Relaxed structures: Sr2NiPoO6

One point defect at a time was put into Sr2NiPoO6: O vacancy (5-fold site); Sr vacancy. The perfect cell has 30 atoms. In each cell the atoms and the lattice relaxed.

A neutral Sr vacancy in Sr2NiPoO6 (C2/m), 30-atom cell, relaxed in r2SCAN:
29
Lattice="-3.3 0 4.5946 6.4266 0 4.605 -4.8633 8.3962 -0.0052" pbc="T T T"
O -1.132 1.284 0.867
Sr -3.176 5.482 1.159
O 1.191 0 1.399
Po 3.076 0 2.205
Po -1.567 2.663 2.34
O 0.26 2.972 3.296
O -4.603 5.424 3.291
Sr -0.023 5.633 3.412
O 2.571 1.501 3.609
O 2.589 4.136 3.573
O -2.275 4.261 3.568
O -2.292 6.895 3.604
O -2.51 1.451 3.729
Ni 6.357 0 4.615
Ni 1.604 2.818 4.586
Ni -3.259 5.578 4.581
O 0.431 7.112 5.467
Sr 3.006 0 5.636
O -4.143 4.152 5.57
O 0.72 4.244 5.575
O 0.65 1.569 5.708
O -4.214 6.827 5.703
Sr -1.613 2.915 5.759
O 3.002 2.83 5.908
O -1.862 5.566 5.902
Po -0.004 5.733 6.939
O 1.721 0 7.813
Sr 1.54 2.763 8.012
O -0.947 6.945 8.329

A neutral Sr vacancy in Sr2NiPoO6 (C2/m), 30-atom cell, relaxed in PBEsol:
29
Lattice="-3.2969 0 4.5899 6.4146 0 4.5959 -4.8558 8.3864 -0.003" pbc="T T T"
O -1.203 1.25 0.828
Sr -3.147 5.415 1.171
O 1.104 0 1.438
Po -1.552 2.633 2.347
O 0.294 3.008 3.288
O -4.562 5.378 3.285
Sr -0.023 5.639 3.401
O 2.566 1.514 3.599
O -2.236 4.266 3.559
O -2.29 6.872 3.596
O -2.515 1.474 3.797
Ni 6.323 0 4.609
Ni 1.607 2.822 4.574
Ni -3.249 5.564 4.571
O 0.356 7.137 5.421
Sr 2.954 0 5.589
O -4.11 4.118 5.552
O 0.746 4.269 5.555
O 0.654 1.601 5.699
O -4.202 6.785 5.696
Sr -1.588 2.971 5.764
O 2.993 2.832 5.908
O -1.863 5.555 5.905
Po -0.255 0 6.76
Po 0.007 5.753 6.94
O 1.743 0 7.769
Sr 1.536 2.748 7.994
O -0.677 4.12 8.152
O -0.956 6.912 8.39
